Relaxed structures from a DFT study of the Ni vacancy on Al/Ni-terminated D513 Ni2Al3(11-20)

They can include metastable forms and reference structures, such as a clean host or a free molecule. Learned potentials proposed many of the starting structures, and made any amorphous part.

A slab (Al60Ni39), relaxed in r2SCAN with the first 40 atoms held:
99
Lattice="9.7328 -6.9386 0 9.7328 6.9386 0 0 0 23" pbc="T T F"
Al 8.021 -4.626 6.5
Ni 10.444 -4.626 6.5
Al 12.888 -4.626 6.5
Ni 4.155 -2.313 6.5
Al 6.578 -2.313 6.5
Ni 9.022 -2.313 6.5
Al 11.444 -2.313 6.5
Ni 13.888 -2.313 6.5
Al 0 0 6.5
Al 4.866 0 6.5
Al 9.733 0 6.5
Al 14.599 0 6.5
Ni 5.578 2.313 6.5
Al 8.021 2.313 6.5
Ni 10.444 2.313 6.5
Al 12.888 2.313 6.5
Ni 15.31 2.313 6.5
Al 6.578 4.626 6.5
Ni 9.022 4.626 6.5
Al 11.444 4.626 6.5
Ni 9.022 -5.782 8.503
Al 4.866 -3.469 8.503
Al 9.733 -3.469 8.503
Al 3.155 -1.156 8.503
Ni 5.577 -1.156 8.503
Al 8.021 -1.156 8.503
Ni 10.444 -1.156 8.503
Al 12.888 -1.156 8.503
Ni 15.31 -1.156 8.503
Al 17.754 -1.156 8.503
Al 1.712 1.156 8.503
Ni 4.155 1.156 8.503
Al 6.578 1.156 8.503
Ni 9.022 1.156 8.503
Al 11.444 1.156 8.503
Ni 13.888 1.156 8.503
Al 16.311 1.156 8.503
Al 4.866 3.469 8.503
Al 9.733 3.469 8.503
Ni 10.444 5.782 8.503
Al 8.021 -4.621 10.512
Ni 10.447 -4.622 10.528
Al 12.887 -4.618 10.493
Ni 4.151 -2.311 10.501
Al 6.582 -2.306 10.502
Ni 9.021 -2.315 10.507
Al 11.443 -2.315 10.506
Ni 13.882 -2.306 10.482
Al 4.854 -0.001 10.504
Al 9.738 -0.004 10.496
Al 14.605 0.005 10.491
Ni 5.578 2.306 10.493
Al 8.017 2.304 10.507
Ni 10.448 2.311 10.498
Al 12.885 2.315 10.507
Ni 15.321 2.314 10.495
Al 6.574 4.621 10.476
Ni 9.015 4.624 10.488
Al 11.446 4.64 10.513
Al 9.731 6.936 10.494
Ni 9.025 -5.799 12.511
Al 4.883 -3.465 12.489
Al 3.155 -1.175 12.547
Al 8.018 -1.153 12.516
Ni 10.456 -1.152 12.489
Al 17.735 -1.21 12.472
Ni 5.582 -1.135 12.494
Al 12.901 -1.141 12.484
Ni 15.318 -1.135 12.478
Al 1.705 1.122 12.474
Ni 9.016 1.134 12.482
Al 16.307 1.147 12.531
Ni 4.122 1.154 12.503
Al 6.568 1.156 12.533
Al 11.446 1.157 12.541
Ni 13.886 1.154 12.472
Al 4.92 3.488 12.461
Al 9.75 3.471 12.475
Ni 10.439 5.823 12.513
Al 9.736 -3.489 12.55
Al 8.027 -4.566 14.423
Al 12.977 -4.494 14.395
Ni 4.173 -2.32 14.443
Ni 9.034 -2.262 14.416
Ni 13.907 -2.302 14.414
Ni 5.595 2.342 14.425
Ni 15.283 2.334 14.429
Ni 10.424 2.351 14.429
Ni 9.022 4.558 14.433
Al 6.586 -2.353 14.515
Al 11.48 -2.213 14.479
Al 19.108 -0.088 14.53
Al 14.566 0.016 14.531
Al 8.015 2.333 14.488
Al 12.872 2.369 14.492
Al 6.588 4.602 14.509
Al 11.436 4.62 14.511
Al 4.874 0.011 14.555
Al 9.76 0.042 14.555

A slab (Al60Ni39), relaxed in r2SCAN with the first 40 atoms held:
99
Lattice="9.7328 -6.9386 0 9.7328 6.9386 0 0 0 23" pbc="T T F"
Al 8.021 -4.626 6.5
Ni 10.444 -4.626 6.5
Al 12.888 -4.626 6.5
Ni 4.155 -2.313 6.5
Al 6.578 -2.313 6.5
Ni 9.022 -2.313 6.5
Al 11.444 -2.313 6.5
Ni 13.888 -2.313 6.5
Al 0 0 6.5
Al 4.866 0 6.5
Al 9.733 0 6.5
Al 14.599 0 6.5
Ni 5.578 2.313 6.5
Al 8.021 2.313 6.5
Ni 10.444 2.313 6.5
Al 12.888 2.313 6.5
Ni 15.31 2.313 6.5
Al 6.578 4.626 6.5
Ni 9.022 4.626 6.5
Al 11.444 4.626 6.5
Ni 9.022 -5.782 8.503
Al 4.866 -3.469 8.503
Al 9.733 -3.469 8.503
Al 3.155 -1.156 8.503
Ni 5.577 -1.156 8.503
Al 8.021 -1.156 8.503
Ni 10.444 -1.156 8.503
Al 12.888 -1.156 8.503
Ni 15.31 -1.156 8.503
Al 17.754 -1.156 8.503
Al 1.712 1.156 8.503
Ni 4.155 1.156 8.503
Al 6.578 1.156 8.503
Ni 9.022 1.156 8.503
Al 11.444 1.156 8.503
Ni 13.888 1.156 8.503
Al 16.311 1.156 8.503
Al 4.866 3.469 8.503
Al 9.733 3.469 8.503
Ni 10.444 5.782 8.503
Al 8.023 -4.623 10.497
Ni 10.452 -4.625 10.5
Al 12.887 -4.618 10.501
Ni 4.152 -2.311 10.495
Al 6.58 -2.31 10.501
Ni 9.016 -2.309 10.489
Al 11.451 -2.302 10.513
Ni 13.883 -2.312 10.503
Al 0.004 0.002 10.499
Al 4.861 0.001 10.5
Al 9.736 -0.004 10.501
Al 14.568 -0.004 10.503
Ni 5.58 2.309 10.495
Al 8.016 2.309 10.502
Ni 10.448 2.309 10.491
Al 12.882 2.308 10.511
Ni 15.319 2.309 10.493
Al 6.576 4.632 10.494
Ni 9.016 4.632 10.496
Al 11.449 4.634 10.51
Ni 9.035 -5.782 12.51
Al 9.723 -3.46 12.473
Al 3.16 -1.16 12.543
Al 8.024 -1.156 12.524
Ni 10.44 -1.16 12.479
Al 17.757 -1.169 12.502
Ni 5.588 -1.139 12.484
Ni 15.311 -1.141 12.488
Al 1.715 1.143 12.506
Al 11.446 1.128 12.526
Ni 13.875 1.13 12.502
Ni 4.134 1.155 12.495
Al 6.576 1.154 12.528
Ni 9.012 1.15 12.467
Al 16.308 1.153 12.489
Al 4.911 3.474 12.482
Al 9.755 3.466 12.473
Al 14.586 3.469 12.473
Ni 10.455 5.813 12.504
Al 12.856 -1.214 12.596
Ni 9.018 -2.394 14.422
Ni 4.168 -2.334 14.429
Ni 5.613 2.329 14.442
Ni 10.425 2.317 14.427
Ni 15.264 2.346 14.426
Ni 9.062 4.566 14.427
Al 7.91 -4.622 14.486
Al 12.993 -4.521 14.464
Al 6.566 -2.337 14.486
Ni 14.089 -2.318 14.458
Al 4.864 -0.001 14.54
Al 9.771 -0.029 14.493
Al 14.74 0.029 14.544
Al 8.031 2.318 14.488
Al 12.868 2.343 14.491
Al 6.672 4.595 14.517
Al 11.459 4.593 14.498
Al 19.28 -0.066 14.554
Al 10.427 -4.392 14.898

A slab (Al60Ni39), relaxed in r2SCAN with the first 40 atoms held:
99
Lattice="9.7328 -6.9386 0 9.7328 6.9386 0 0 0 23" pbc="T T F"
Al 8.021 -4.626 6.5
Ni 10.444 -4.626 6.5
Al 12.888 -4.626 6.5
Ni 4.155 -2.313 6.5
Al 6.578 -2.313 6.5
Ni 9.022 -2.313 6.5
Al 11.444 -2.313 6.5
Ni 13.888 -2.313 6.5
Al 0 0 6.5
Al 4.866 0 6.5
Al 9.733 0 6.5
Al 14.599 0 6.5
Ni 5.578 2.313 6.5
Al 8.021 2.313 6.5
Ni 10.444 2.313 6.5
Al 12.888 2.313 6.5
Ni 15.31 2.313 6.5
Al 6.578 4.626 6.5
Ni 9.022 4.626 6.5
Al 11.444 4.626 6.5
Ni 9.022 -5.782 8.503
Al 4.866 -3.469 8.503
Al 9.733 -3.469 8.503
Al 3.155 -1.156 8.503
Ni 5.577 -1.156 8.503
Al 8.021 -1.156 8.503
Ni 10.444 -1.156 8.503
Al 12.888 -1.156 8.503
Ni 15.31 -1.156 8.503
Al 17.754 -1.156 8.503
Al 1.712 1.156 8.503
Ni 4.155 1.156 8.503
Al 6.578 1.156 8.503
Ni 9.022 1.156 8.503
Al 11.444 1.156 8.503
Ni 13.888 1.156 8.503
Al 16.311 1.156 8.503
Al 4.866 3.469 8.503
Al 9.733 3.469 8.503
Ni 10.444 5.782 8.503
Al 8.024 -4.626 10.498
Ni 10.457 -4.625 10.514
Al 12.884 -4.638 10.506
Ni 4.152 -2.31 10.494
Al 6.586 -2.313 10.502
Ni 9.02 -2.311 10.494
Al 11.447 -2.315 10.501
Ni 13.883 -2.307 10.494
Al 0.028 0.007 10.501
Al 4.869 0 10.498
Al 9.73 -0.001 10.504
Al 14.6 0.002 10.488
Ni 5.58 2.316 10.497
Al 8.016 2.314 10.498
Ni 10.441 2.307 10.498
Al 12.878 2.308 10.505
Ni 15.316 2.31 10.496
Al 6.577 4.618 10.502
Ni 9.021 4.637 10.493
Al 11.449 4.632 10.513
Ni 9.041 -5.781 12.507
Al 4.861 -3.466 12.477
Al 9.708 -3.471 12.48
Al 14.492 -3.475 12.493
Ni 5.603 -1.162 12.476
Al 8.03 -1.178 12.545
Ni 10.449 -1.158 12.497
Al 17.767 -1.155 12.501
Al 3.158 -1.148 12.537
Al 12.901 -1.134 12.488
Ni 15.333 -1.141 12.468
Ni 4.171 1.135 12.476
Ni 8.989 1.139 12.494
Ni 13.869 1.142 12.478
Al 16.299 1.148 12.505
Al 6.57 1.155 12.506
Al 11.424 1.153 12.539
Al 9.738 3.47 12.471
Ni 10.454 5.814 12.5
Al 1.758 1.167 12.577
Ni 4.163 -2.331 14.436
Ni 13.946 -2.244 14.435
Ni 5.557 2.348 14.398
Ni 10.412 2.334 14.429
Ni 15.25 2.341 14.418
Ni 9.024 4.569 14.426
Al 7.896 -4.603 14.464
Ni 9.114 -2.412 14.476
Al 6.573 -2.343 14.502
Al 11.55 -2.164 14.52
Al 4.83 -0.006 14.493
Al 9.709 0.003 14.539
Al 14.617 0.027 14.539
Al 8.003 2.347 14.49
Al 12.858 2.352 14.495
Al 6.613 4.63 14.46
Al 11.439 4.596 14.493
Al 19.32 -0.078 14.567
Al 10.434 -4.555 14.913

A slab (Al60Ni39), relaxed in r2SCAN with the first 40 atoms held:
99
Lattice="9.7328 -6.9386 0 9.7328 6.9386 0 0 0 23" pbc="T T F"
Al 8.021 -4.626 6.5
Ni 10.444 -4.626 6.5
Al 12.888 -4.626 6.5
Ni 4.155 -2.313 6.5
Al 6.578 -2.313 6.5
Ni 9.022 -2.313 6.5
Al 11.444 -2.313 6.5
Ni 13.888 -2.313 6.5
Al 0 0 6.5
Al 4.866 0 6.5
Al 9.733 0 6.5
Al 14.599 0 6.5
Ni 5.578 2.313 6.5
Al 8.021 2.313 6.5
Ni 10.444 2.313 6.5
Al 12.888 2.313 6.5
Ni 15.31 2.313 6.5
Al 6.578 4.626 6.5
Ni 9.022 4.626 6.5
Al 11.444 4.626 6.5
Ni 9.022 -5.782 8.503
Al 4.866 -3.469 8.503
Al 9.733 -3.469 8.503
Al 3.155 -1.156 8.503
Ni 5.577 -1.156 8.503
Al 8.021 -1.156 8.503
Ni 10.444 -1.156 8.503
Al 12.888 -1.156 8.503
Ni 15.31 -1.156 8.503
Al 17.754 -1.156 8.503
Al 1.712 1.156 8.503
Ni 4.155 1.156 8.503
Al 6.578 1.156 8.503
Ni 9.022 1.156 8.503
Al 11.444 1.156 8.503
Ni 13.888 1.156 8.503
Al 16.311 1.156 8.503
Al 4.866 3.469 8.503
Al 9.733 3.469 8.503
Ni 10.444 5.782 8.503
Al 8.034 -4.603 10.491
Ni 10.453 -4.632 10.496
Al 12.89 -4.611 10.515
Ni 4.149 -2.314 10.495
Al 6.58 -2.301 10.508
Ni 9.025 -2.317 10.508
Al 11.453 -2.307 10.483
Ni 13.891 -2.316 10.523
Al 4.844 0.003 10.503
Al 9.718 0.001 10.496
Al 14.552 -0.004 10.498
Al 19.459 -0.001 10.497
Ni 5.585 2.302 10.488
Al 8.019 2.307 10.509
Ni 10.448 2.308 10.494
Al 12.885 2.302 10.512
Ni 15.315 2.309 10.485
Al 6.587 4.637 10.483
Ni 9.016 4.629 10.498
Al 11.446 4.627 10.509
Al 16.312 1.177 12.425
Ni 9.031 -5.776 12.51
Al 9.808 -3.476 12.512
Al 3.148 -1.17 12.542
Ni 10.445 -1.155 12.455
Al 17.759 -1.162 12.529
Ni 5.572 -1.14 12.484
Ni 15.319 -1.13 12.49
Al 1.709 1.114 12.491
Al 6.585 1.115 12.504
Ni 9.016 1.121 12.502
Al 11.454 1.131 12.509
Ni 13.876 1.08 12.527
Ni 4.128 1.177 12.509
Al 5.016 3.491 12.482
Al 9.736 3.454 12.482
Al 14.568 3.456 12.471
Ni 10.445 5.794 12.489
Al 12.883 -1.268 12.613
Al 8.029 -1.192 12.558
Ni 11.397 -2.507 14.196
Al 12.963 -4.309 14.306
Al 7.874 -4.612 14.429
Ni 4.148 -2.347 14.429
Ni 5.607 2.27 14.389
Ni 10.429 2.286 14.425
Ni 15.251 2.376 14.425
Ni 9.042 4.565 14.431
Ni 8.976 -2.415 14.457
Al 6.541 -2.322 14.496
Al 9.905 -0.099 14.519
Al 4.785 -0.013 14.547
Al 14.983 0.076 14.532
Al 8.023 2.324 14.488
Al 12.863 2.306 14.497
Al 6.578 4.573 14.45
Al 11.446 4.565 14.499
Al 9.643 6.866 14.549
Al 10.385 -4.474 14.997

A slab (Al60Ni39), relaxed in r2SCAN with the first 40 atoms held:
99
Lattice="9.7328 -6.9386 0 9.7328 6.9386 0 0 0 23" pbc="T T F"
Al 8.021 -4.626 6.5
Ni 10.444 -4.626 6.5
Al 12.888 -4.626 6.5
Ni 4.155 -2.313 6.5
Al 6.578 -2.313 6.5
Ni 9.022 -2.313 6.5
Al 11.444 -2.313 6.5
Ni 13.888 -2.313 6.5
Al 0 0 6.5
Al 4.866 0 6.5
Al 9.733 0 6.5
Al 14.599 0 6.5
Ni 5.578 2.313 6.5
Al 8.021 2.313 6.5
Ni 10.444 2.313 6.5
Al 12.888 2.313 6.5
Ni 15.31 2.313 6.5
Al 6.578 4.626 6.5
Ni 9.022 4.626 6.5
Al 11.444 4.626 6.5
Ni 9.022 -5.782 8.503
Al 4.866 -3.469 8.503
Al 9.733 -3.469 8.503
Al 3.155 -1.156 8.503
Ni 5.577 -1.156 8.503
Al 8.021 -1.156 8.503
Ni 10.444 -1.156 8.503
Al 12.888 -1.156 8.503
Ni 15.31 -1.156 8.503
Al 17.754 -1.156 8.503
Al 1.712 1.156 8.503
Ni 4.155 1.156 8.503
Al 6.578 1.156 8.503
Ni 9.022 1.156 8.503
Al 11.444 1.156 8.503
Ni 13.888 1.156 8.503
Al 16.311 1.156 8.503
Al 4.866 3.469 8.503
Al 9.733 3.469 8.503
Ni 10.444 5.782 8.503
Al 8.028 -4.618 10.471
Ni 10.454 -4.636 10.5
Al 12.885 -4.641 10.49
Ni 4.152 -2.313 10.488
Al 6.585 -2.293 10.521
Ni 9.021 -2.305 10.495
Al 11.442 -2.34 10.486
Ni 13.886 -2.311 10.519
Al 0.019 0 10.496
Al 4.879 0.002 10.499
Al 9.748 -0.004 10.508
Al 14.629 0.011 10.481
Ni 5.565 2.33 10.53
Al 8.014 2.303 10.502
Ni 10.443 2.31 10.496
Al 12.886 2.303 10.506
Ni 15.323 2.324 10.486
Al 6.567 4.601 10.523
Ni 9.009 4.632 10.493
Al 11.44 4.62 10.502
Al 12.892 -1.031 12.362
Ni 9.029 -5.801 12.499
Al 4.859 -3.454 12.472
Al 9.652 -3.499 12.463
Al 3.145 -1.172 12.491
Ni 10.485 -1.173 12.511
Al 17.756 -1.154 12.492
Ni 5.592 -1.129 12.516
Ni 15.301 -1.143 12.508
Ni 4.165 1.143 12.463
Ni 9.012 1.126 12.495
Ni 13.892 1.145 12.496
Al 6.577 1.159 12.513
Al 11.434 1.198 12.546
Al 16.326 1.201 12.455
Al 9.724 3.465 12.475
Ni 10.447 5.807 12.491
Al 14.34 -3.411 12.642
Al 8.044 -1.164 12.557
Al 1.733 1.176 12.579
Al 11.601 -2.478 14.218
Ni 12.785 -4.576 14.257
Ni 4.157 -2.327 14.426
Ni 5.564 2.273 14.377
Ni 10.421 2.325 14.442
Ni 15.278 2.398 14.427
Al 6.576 4.548 14.362
Ni 9.024 4.547 14.42
Al 7.92 -4.593 14.476
Ni 9.121 -2.42 14.46
Al 6.579 -2.3 14.497
Al 4.552 0.03 14.534
Al 9.763 -0.023 14.544
Al 14.925 0.101 14.51
Al 8.01 2.327 14.503
Al 12.878 2.342 14.514
Al 11.446 4.598 14.487
Al 19.276 -0.115 14.554
Al 10.463 -4.619 14.957
